Relaxed crystal structures

Sr11Ge4N6 (P4/nbm), relaxed in r2SCAN:
{"group": "P4/nbm", "origin": 2, "cell": {"a": 7.275, "c": 18.759}, "sites": [["Sr", "2a", 0.25, 0.25, 0], ["Sr", "4g", 0.25, 0.25, 0.2736], ["Sr", "8m", 0.0304, 0.9696, 0.1295], ["Sr", "8m", 0.0781, 0.9219, 0.5995], ["Ge", "2b", 0.25, 0.25, 0.5], ["Ge", "2c", 0.75, 0.25, 0], ["Ge", "4h", 0.75, 0.25, 0.2584], ["N", "4g", 0.25, 0.25, 0.144], ["N", "8m", 0.106, 0.894, 0.3166]]}

Sr3U2N6 (C2/m), relaxed in r2SCAN:
{"group": "C2/m", "cell": {"a": 6.175, "b": 10.582, "c": 6.182, "beta": 109.31}, "sites": [["Sr", "2c", 0, 0, 0.5], ["Sr", "4h", 0, 0.6496, 0.5], ["U", "4g", 0, 0.1682, 0], ["N", "4i", 0.1735, 0, 0.2002], ["N", "8j", 0.2739, 0.301, 0.2082]]}

SrGeTe2 (R-3m), relaxed in r2SCAN:
{"group": "R-3m", "cell": {"a": 4.484, "c": 22.325}, "sites": [["Sr", "3a", 0, 0, 0], ["Ge", "3b", 0, 0, 0.5], ["Te", "6c", 0, 0, 0.2406]]}

Sr2GeAs4 (I-42d), relaxed in r2SCAN:
{"group": "I-42d", "cell": {"a": 10.326, "c": 7.275}, "sites": [["Sr", "8d", 0.3606, 0.25, 0.125], ["Ge", "4a", 0, 0, 0], ["As", "16e", 0.0626, 0.1562, 0.2258]]}

Sr3Ge2As4 (P2/m), relaxed in r2SCAN:
{"group": "P2/m", "cell": {"a": 8.338, "b": 4.187, "c": 7.374, "beta": 107.18}, "sites": [["Sr", "1e", 0.5, 0.5, 0], ["Sr", "1f", 0, 0.5, 0.5], ["Sr", "1g", 0.5, 0, 0.5], ["Ge", "2m", 0.1552, 0, 0.027], ["As", "2n", 0.2425, 0.5, 0.2385], ["As", "2m", 0.2501, 0, 0.7519]]}

Sr3Ge2As4 (C2/c), relaxed in r2SCAN:
{"group": "C2/c", "cell": {"a": 9.347, "b": 17.068, "c": 7.248, "beta": 120.96}, "sites": [["Sr", "4e", 0, 0.3051, 0.25], ["Sr", "4e", 0, 0.5641, 0.25], ["Sr", "4e", 0, 0.8132, 0.25], ["Ge", "8f", 0.1539, 0.0602, 0.3373], ["As", "8f", 0.2447, 0.9386, 0.2309], ["As", "8f", 0.2475, 0.1797, 0.2514]]}

Sr3Ge2Sb4 (P21/c), relaxed in r2SCANh:
{"group": "P2_1/c", "cell": {"a": 8.175, "b": 19.635, "c": 7.997, "beta": 111.36}, "sites": [["Sr", "4e", 0.2222, 0.185, 0.0135], ["Sr", "4e", 0.2536, 0.0598, 0.5124], ["Sr", "4e", 0.2607, 0.5599, 0.4994], ["Ge", "4e", 0.2131, 0.6326, 0.0314], ["Ge", "4e", 0.3131, 0.7382, 0.9265], ["Sb", "4e", 0.0107, 0.5633, 0.7519], ["Sb", "4e", 0.0394, 0.6886, 0.2235], ["Sb", "4e", 0.4993, 0.5695, 0.2403], ["Sb", "4e", 0.4984, 0.6966, 0.731]]}

Sr3Ge2As4 (P-1), relaxed in r2SCAN:
{"group": "P-1", "cell": {"a": 8.934, "b": 8.858, "c": 8.474, "alpha": 118.12, "beta": 118.94, "gamma": 89.95}, "sites": [["Sr", "1d", 0.5, 0, 0], ["Sr", "1e", 0.5, 0.5, 0], ["Sr", "1b", 0, 0, 0.5], ["Sr", "1f", 0.5, 0, 0.5], ["Sr", "1g", 0, 0.5, 0.5], ["Sr", "1h", 0.5, 0.5, 0.5], ["Ge", "2i", 0.1613, 0.0713, 0.1287], ["Ge", "2i", 0.0645, 0.6655, 0.1223], ["As", "2i", 0.2278, 0.2435, 0.9975], ["As", "2i", 0.2315, 0.7708, 0.0086], ["As", "2i", 0.2529, 0.2477, 0.4981], ["As", "2i", 0.2408, 0.7483, 0.4892]]}

Sr2GeAs2 (Pmc21), relaxed in r2SCANh:
{"group": "Pmc2_1", "cell": {"a": 4.55, "b": 7.361, "c": 8.504}, "sites": [["Sr", "2a", 0, -0.0112, 0], ["Sr", "2b", 0.5, 0.4885, 0.0225], ["Ge", "2a", 0, 0.668, 0.2934], ["As", "2a", 0, 0.3459, 0.2621], ["As", "2b", 0.5, 0.8314, 0.2423]]}

Sr3Ge2Sb4 (Pc), relaxed in r2SCANh:
{"group": "Pc", "cell": {"a": 8.154, "b": 9.832, "c": 8.007, "beta": 111.4}, "sites": [["Sr", "2a", 0.7778, 0.8705, 0.4865], ["Sr", "2a", 0.7444, 0.6166, 0.9853], ["Sr", "2a", 0.2615, 0.6209, 0.4997], ["Ge", "2a", 0.2117, 0.7655, 0.0306], ["Ge", "2a", 0.3122, 0.9772, 0.9273], ["Sb", "2a", 0.0066, 0.6268, 0.753], ["Sb", "2a", 0.0382, 0.8769, 0.2228], ["Sb", "2a", 0.5014, 0.6405, 0.2365], ["Sb", "2a", 0.499, 0.8938, 0.7332]]}

Sr3Ge2As4 (P-1), relaxed in PBEsol:
{"group": "P-1", "cell": {"a": 22.974, "b": 9.074, "c": 7.432, "alpha": 91.16, "beta": 111.15, "gamma": 88.85}, "sites": [["Sr", "2i", 0.0005, 0.2423, 0.5143], ["Sr", "2i", 0.1733, -0.0015, 0.5177], ["Sr", "2i", 0.1649, 0.5119, 0.5048], ["Sr", "2i", 0.1701, 0.2641, 0.0044], ["Sr", "2i", 0.171, 0.7484, 0.0054], ["Sr", "2i", 0.3358, 0.7515, 0.5147], ["Sr", "2i", 0.3347, 0.5035, 0.0157], ["Sr", "1f", 0.5, 0, 0.5], ["Sr", "1h", 0.5, 0.5, 0.5], ["Sr", "2i", 0.5072, 0.252, 0.0051], ["Ge", "2i", 0.0564, 0.0068, 0.0408], ["Ge", "2i", 0.0197, 0.6111, 0.9404], ["Ge", "2i", 0.3174, 0.8845, 0.0454], ["Ge", "2i", 0.3193, 0.3741, 0.547], ["Ge", "2i", 0.3508, 0.1091, 0.9316], ["Ge", "2i", 0.3523, 0.1457, 0.4329], ["As", "2i", 0.0787, 0.2396, 0.2413], ["As", "2i", 0.0809, 0.769, 0.2269], ["As", "2i", 0.0891, 0.0026, 0.7678], ["As", "2i", 0.0807, 0.5132, 0.7548], ["As", "2i", 0.253, 0.7488, 0.7619], ["As", "2i", 0.2505, 0.5058, 0.2732], ["As", "2i", 0.26, 1.0078, 0.2393], ["As", "2i", 0.2597, 0.2576, 0.7316], ["As", "2i", 0.4131, 0.7606, 0.2508], ["As", "2i", 0.4162, 0.4885, 0.754], ["As", "2i", 0.414, 0.0226, 0.7428], ["As", "2i", 0.4134, 0.2352, 0.2398]]}

Sr3Ge2Sb4 (Cc), relaxed in r2SCANh:
{"group": "Cc", "cell": {"a": 16.367, "b": 9.846, "c": 7.955, "beta": 111.88}, "sites": [["Sr", "4a", 0.381, 0.8784, 0.4865], ["Sr", "4a", 0.3719, 0.628, 0.971], ["Sr", "4a", 0.1271, 0.6186, 0.4854], ["Ge", "4a", 0.1033, 0.7636, 0.0236], ["Ge", "4a", 0.1511, 0.9748, 0.9186], ["Sb", "4a", 0.0019, 0.6323, 0.7363], ["Sb", "4a", 0.0137, 0.8816, 0.2102], ["Sb", "4a", 0.2497, 0.6397, 0.2308], ["Sb", "4a", 0.2429, 0.8914, 0.7235]]}

Sr3Ge2Sb4 (P21/c), relaxed in r2SCAN:
{"group": "P2_1/c", "cell": {"a": 16.355, "b": 9.841, "c": 7.988, "beta": 111.68}, "sites": [["Sr", "4e", 0.0026, 0.621, 0.243], ["Sr", "4e", 0.5117, 0.6258, 0.2577], ["Sr", "4e", 0.2499, 0.3708, 0.2607], ["Ge", "4e", 0.2249, 0.5118, 0.7931], ["Ge", "4e", 0.2755, 0.723, 0.6889], ["Sb", "4e", 0.1227, 0.3752, 0.5102], ["Sb", "4e", 0.1378, 0.6317, 0.9824], ["Sb", "4e", 0.3712, 0.3911, 0.0035], ["Sb", "4e", 0.3695, 0.6452, 0.4934]]}
